Relaxed surfaces of MoAs (P-6m2)

Miller indices refer to the conventional cell with roughly a = 3.4 Å, c = 3.4 Å. A slab's termination, or an adsorbate's site, needn't be the most stable one. Unless it was free, the lattice is the bulk crystal's, which may come from another functional.

A (10-11) slab (14 As and 14 Mo atoms), relaxed in r2SCAN with the first 12 atoms held:
28
Lattice="4.7192 0 0 -2.3751 6.2604 0 0 0 28.0575" pbc="T T F"
As 1.141 0.433 11.661
As -0.046 3.563 11.661
Mo 2.313 2.668 12.025
Mo 1.126 5.798 12.025
As 3.485 1.322 13.847
As 2.298 4.452 13.847
Mo 1.126 0.427 14.211
Mo -0.062 3.557 14.211
As 1.11 2.212 16.032
As -0.077 5.342 16.032
Mo 3.47 1.316 16.396
Mo 2.282 4.447 16.396
As -0.127 1.743 7.183
As -1.315 4.873 7.185
Mo 2.173 0.825 7.822
Mo 0.985 3.955 7.823
As 2.341 2.678 9.47
As 1.154 5.81 9.471
Mo -0.013 1.788 9.805
Mo -1.2 4.914 9.806
As 3.446 3.087 18.171
As 2.301 6.257 18.18
Mo 1.092 2.247 18.622
Mo -0.061 5.315 18.659
Mo 3.294 3.482 20.525
Mo -2.178 5.884 20.538
As 2.384 0.9 20.631
As 0.894 3.962 20.824

A (21-31) slab (15 As and 15 Mo atoms), relaxed in r2SCAN with the first 12 atoms held:
30
Lattice="4.7192 0 0 -1.2185 6.5729 0 0 0 30.0188" pbc="T T F"
As 3.516 1.471 12.321
Mo 3.501 4.015 12.494
As 1.141 3.589 13.361
Mo 1.126 6.133 13.535
As 3.485 5.706 14.402
Mo -0.031 1.677 14.576
As 2.329 1.251 15.443
Mo 2.313 3.795 15.617
As -0.046 3.369 16.484
Mo -0.062 5.912 16.657
As 2.298 5.486 17.525
Mo 3.501 1.457 17.698
As 1.223 5.481 7.099
Mo -1.113 6.065 7.794
Mo 2.52 0.954 8.674
As 0.157 1.825 8.93
Mo -0.162 4.524 9.324
As 2.295 3.732 10.094
Mo 2.255 6.338 10.484
As -0.061 5.943 11.338
Mo 1.163 1.884 11.448
As 1.132 1.036 18.571
Mo 1.116 3.587 18.751
As 3.48 3.156 19.565
Mo 3.53 5.676 19.744
Mo 2.326 1.28 20.804
As 1.177 5.262 20.763
Mo -0.009 3.276 21.67
As 0.001 0.705 21.813
As 2.371 3.066 22.642

A (11-22) slab (26 As and 26 Mo atoms), relaxed in r2SCAN with the first 24 atoms held:
52
Lattice="4.7192 0 0 0 11.5975 0 0 0 29.9171" pbc="T T F"
Mo 1.157 2.899 12.009
As 3.516 3.866 12.009
Mo 1.157 8.698 12.009
As 3.516 9.665 12.009
Mo 4.688 0 13.189
As 2.329 0.966 13.189
Mo 4.688 5.799 13.189
As 2.329 6.765 13.189
Mo 3.501 2.899 14.369
As 1.141 3.866 14.369
Mo 3.501 8.698 14.369
As 1.141 9.665 14.369
Mo 2.313 0 15.548
As 4.673 0.966 15.548
Mo 2.313 5.799 15.548
As 4.673 6.765 15.548
Mo 1.126 2.899 16.728
As 3.485 3.866 16.728
Mo 1.126 8.698 16.728
As 3.485 9.665 16.728
Mo 4.657 0 17.908
As 2.298 0.966 17.908
Mo 4.657 5.799 17.908
As 2.298 6.765 17.908
As 3.39 9.591 7.216
Mo 0.917 8.46 7.658
As 2.532 6.554 8.109
As 2.198 0.959 8.37
Mo 0.134 6.19 8.575
Mo 4.481 11.469 8.631
As 1.058 3.84 9.455
Mo 3.494 8.6 9.624
Mo 3.359 2.814 9.749
As 1.123 9.692 9.706
Mo 2.321 0.045 10.824
As 4.668 0.995 10.832
Mo 2.363 5.775 10.791
As 0.008 6.757 10.89
As 1.087 3.857 19.027
Mo 3.452 2.878 19.125
Mo 3.489 8.742 19.096
As 1.143 9.692 19.086
As 4.69 6.793 20.212
Mo 2.451 11.512 20.168
Mo 2.319 5.701 20.293
As 0.033 0.94 20.461
Mo 0.96 3.292 21.343
Mo 1.331 8.569 21.287
As 3.615 9.659 21.548
As 3.283 3.654 21.808
Mo 0.178 5.561 22.259
As 2.424 6.693 22.701

A (20-21) slab (12 As and 12 Mo atoms), relaxed in r2SCAN with the first 8 atoms held:
24
Lattice="3.3479 0 0 1.674 7.2565 0 0 0 29.4198" pbc="T T F"
Mo 1.674 4.94 12.606
As 3.348 3.029 12.827
Mo 3.348 0.732 13.935
As 3.348 6.078 14.156
Mo 3.348 3.781 15.264
As 1.674 1.87 15.485
Mo 3.348 6.83 16.593
As 1.674 4.919 16.814
As 3.348 5.065 7.312
Mo 1.674 6.931 7.718
As 1.674 1.228 8.693
Mo 3.348 3.029 8.787
Mo 3.348 6.13 9.823
As 1.674 4.207 10.19
Mo 1.674 1.89 11.249
As 1.674 7.252 11.465
Mo 1.674 2.604 17.904
As 3.348 0.693 18.172
Mo 1.674 5.681 19.262
As 3.348 3.758 19.394
Mo 3.347 1.485 20.559
As 3.347 6.838 21.012
Mo 3.347 4.473 21.674
As 1.673 2.703 22.171

A (30-32) slab (15 As and 15 Mo atoms), relaxed in r2SCAN with the first 10 atoms held:
30
Lattice="3.3479 0 0 0 11.5407 0 0 0 26.2784" pbc="T T F"
As 0 2.371 11.468
Mo 1.674 4.295 11.468
As 1.674 9.579 12.304
Mo 0 11.503 12.304
As 0 5.247 13.139
Mo 1.674 7.17 13.139
As 1.674 0.914 13.975
Mo 0 2.838 13.975
As 0 8.122 14.81
Mo 1.674 10.046 14.81
As 1.674 0.587 7.107
Mo 0 2.414 7.73
As 0 8.006 7.996
Mo 1.674 9.886 8.369
As 1.674 3.922 8.814
Mo 0 5.718 9.126
Mo 1.674 1.441 9.706
As 0 11.018 9.807
Mo 0 8.629 10.604
As 1.674 6.711 10.656
As 1.674 3.805 15.608
Mo 0 5.75 15.668
As 0 11.058 16.405
Mo 1.674 1.418 16.467
Mo 0 8.672 17.283
As 1.674 6.721 17.535
Mo 1.674 4.293 17.951
As 0 2.459 18.346
Mo 0 11.539 18.745
As 1.674 9.721 19.03

A (30-32) slab (30 As and 30 Mo atoms), relaxed in r2SCAN with the first 24 atoms held:
60
Lattice="3.3479 0 0 0 23.0814 0 0 0 27.114" pbc="T T F"
As 0 2.371 11.468
Mo 1.674 4.295 11.468
As 0 13.912 11.468
Mo 1.674 15.835 11.468
As 1.674 9.579 12.304
Mo 0 11.503 12.304
As 1.674 21.12 12.304
Mo 0 23.043 12.304
As 0 5.247 13.139
Mo 1.674 7.17 13.139
As 0 16.787 13.139
Mo 1.674 18.711 13.139
As 1.674 0.914 13.975
Mo 0 2.838 13.975
As 1.674 12.455 13.975
Mo 0 14.378 13.975
As 0 8.122 14.81
Mo 1.674 10.046 14.81
As 0 19.663 14.81
Mo 1.674 21.587 14.81
As 1.674 3.79 15.646
Mo 0 5.713 15.646
As 1.674 15.331 15.646
Mo 0 17.254 15.646
As 1.674 0.482 7.052
Mo 0 2.271 7.821
As 0 7.902 7.906
As 0 19.469 8.052
Mo 1.674 21.365 8.385
Mo 1.674 9.705 8.53
As 1.674 3.906 8.818
As 1.674 15.25 8.838
Mo 0 5.706 9.128
Mo 0 17.126 9.189
Mo 1.674 1.425 9.679
As 0 11.152 9.664
As 0 22.508 9.81
Mo 1.674 12.942 9.939
Mo 0 8.673 10.528
As 1.674 18.217 10.647
Mo 0 20.124 10.624
As 1.674 6.71 10.657
As 0 11.04 16.41
As 0 22.567 16.443
Mo 1.674 1.393 16.494
Mo 1.674 12.966 16.497
As 1.674 18.269 17.237
Mo 0 8.645 17.277
Mo 0 20.175 17.307
As 1.674 6.693 17.521
Mo 1.674 4.274 17.978
Mo 1.674 15.876 18.12
As 0 2.455 18.427
As 0 13.922 18.358
Mo 0 11.491 18.754
Mo 0 23.07 18.776
As 1.674 9.67 19.023
As 1.674 21.239 19.21
Mo 1.674 18.775 19.568
As 0 16.951 19.846

A (10-10) slab (5 As and 5 Mo atoms), relaxed in r2SCAN with the first 4 atoms held:
10
Lattice="3.3479 0 0 0 3.326 0 0 0 27.1439" pbc="T T F"
As 0 1.663 11.156
Mo 0 0 13.089
As 1.674 1.663 14.055
Mo 1.674 0 15.988
Mo 0 0 7.583
As 1.674 1.663 8.19
Mo 1.674 0 10.16
As 0 1.663 16.953
Mo 0 0 18.827
As 1.674 1.663 19.952

A (30-31) slab (15 As and 15 Mo atoms), relaxed in r2SCAN with the first 12 atoms held:
30
Lattice="3.3479 0 0 1.674 10.3908 0 0 0 28.037" pbc="T T F"
As 3.348 0.518 11.466
Mo 1.674 5.579 11.93
As 3.348 3.712 12.394
Mo 1.674 8.773 12.858
As 3.348 6.906 13.322
Mo 3.348 1.576 13.786
As 3.348 10.1 14.251
Mo 3.348 4.77 14.715
As 1.674 2.903 15.179
Mo 3.348 7.964 15.643
As 1.674 6.097 16.107
Mo 1.674 0.767 16.571
As 3.349 8.224 7.645
Mo 1.675 10.129 7.721
Mo 3.348 3.102 8.502
As 1.674 1.33 8.551
Mo 3.348 6.363 9.342
As 1.674 4.573 9.553
Mo 3.348 9.582 9.991
As 1.674 7.729 10.562
Mo 1.674 2.383 10.949
As 1.674 9.292 17.031
Mo 1.674 3.996 17.506
As 3.348 2.11 17.887
Mo 1.673 7.196 18.401
As 3.348 5.347 19.083
Mo 1.673 10.356 19.283
As 3.347 8.488 19.925
Mo 3.347 3.091 20.061
As 1.673 1.394 20.717

A (31-40) slab (30 As and 30 Mo atoms), relaxed in r2SCAN with the first 24 atoms held:
60
Lattice="6.6521 0 0 0 12.071 0 0 0 26.6421" pbc="T T F"
As 1.663 2.321 11.311
As 4.989 2.321 11.311
Mo 0 7.428 11.579
Mo 3.326 7.428 11.579
As 1.663 5.571 12.115
As 4.989 5.571 12.115
Mo 0 10.678 12.383
Mo 3.326 10.678 12.383
As 1.663 8.821 12.919
As 4.989 8.821 12.919
Mo 0 1.857 13.187
Mo 3.326 1.857 13.187
As 1.663 0 13.723
As 4.989 0 13.723
Mo 0 5.107 13.991
Mo 3.326 5.107 13.991
As 1.663 3.25 14.527
As 4.989 3.25 14.527
Mo 0 8.357 14.795
Mo 3.326 8.357 14.795
As 1.663 6.5 15.331
As 4.989 6.5 15.331
Mo 0 11.607 15.599
Mo 3.326 11.607 15.599
As 1.663 10.486 7.404
As 1.663 0.906 7.773
As 4.989 0.087 7.929
Mo 3.676 2.492 8.188
Mo 6.302 2.492 8.188
As 1.663 4.166 8.493
As 4.989 4.66 8.669
Mo 0.329 6.311 8.786
Mo 2.997 6.311 8.786
Mo 3.381 9.892 9.24
Mo 6.597 9.892 9.24
As 4.989 7.876 9.519
As 1.663 8.123 9.726
Mo 3.359 0.877 9.974
Mo 6.62 0.877 9.974
As 1.663 11.142 10.547
As 4.989 11.151 10.622
Mo 0.023 4.216 10.685
Mo 3.303 4.216 10.685
As 1.663 9.751 16.094
As 4.989 9.753 16.053
Mo 3.335 2.792 16.392
Mo 6.643 2.792 16.392
As 4.989 0.848 17.141
As 1.663 0.922 17.072
Mo 0 6.046 17.169
Mo 3.326 6.046 17.169
As 1.663 4.133 17.88
As 4.989 4.145 17.876
Mo 3.364 9.352 17.873
Mo 6.614 9.352 17.873
As 1.663 7.471 18.618
Mo 0.079 11.576 18.602
Mo 3.247 11.576 18.602
As 4.989 7.359 18.722
As 4.989 10.428 19.992

A (21-32) slab (30 As and 30 Mo atoms), relaxed in r2SCAN with the first 24 atoms held:
60
Lattice="7.4764 0 0 -0.039 9.4383 0 0 0 28.3058" pbc="T T F"
Mo 7.457 1.157 11.865
Mo 7.437 5.876 11.865
As 5.198 4.694 12.17
As 5.179 9.414 12.17
Mo 4.458 2.332 12.78
Mo 4.439 7.051 12.78
As 2.219 1.15 13.085
As 2.2 5.87 13.085
Mo 1.46 3.507 13.695
Mo 1.441 8.226 13.695
As 6.698 2.325 14
As 6.678 7.045 14
Mo 5.938 4.682 14.61
Mo 5.919 9.401 14.61
As 3.699 3.501 14.915
As 3.68 8.22 14.915
Mo 2.959 1.138 15.525
Mo 2.94 5.857 15.525
As 0.701 4.676 15.83
As 0.681 9.395 15.83
Mo 7.437 2.313 16.441
Mo 7.418 7.032 16.441
As 5.198 1.132 16.746
As 5.179 5.851 16.746
As 4.966 8.078 7.379
As 4.798 3.41 7.574
Mo 7.32 8.725 7.96
As 2.281 9.368 8.312
Mo 4.49 1.082 8.372
As 2.138 4.652 8.365
Mo 4.393 5.756 8.408
Mo 1.552 2.23 9.213
Mo 1.474 7.046 9.2
As 6.779 5.83 9.301
As 6.761 1.237 9.399
Mo 5.923 3.556 10.012
Mo 5.948 8.237 10.006
As 3.715 2.331 10.37
As 3.694 7.064 10.371
Mo 2.954 4.704 10.918
Mo 2.948 9.417 10.927
As 0.713 3.52 11.214
As 0.708 8.242 11.279
Mo 4.415 3.504 17.37
Mo 4.447 8.196 17.411
As 2.193 2.292 17.597
As 2.174 7.039 17.623
Mo 1.541 4.651 18.242
Mo 1.516 9.382 18.304
As 6.671 3.542 18.547
As 6.734 8.189 18.701
Mo 6.17 1.137 19.1
Mo 5.88 5.904 19.114
As 3.87 0.02 19.708
Mo 3.194 6.999 19.783
As 3.856 4.602 19.894
Mo 2.564 2.455 19.97
As 0.802 5.859 20.426
Mo 0.531 3.292 20.589
As 0.626 0.693 20.687
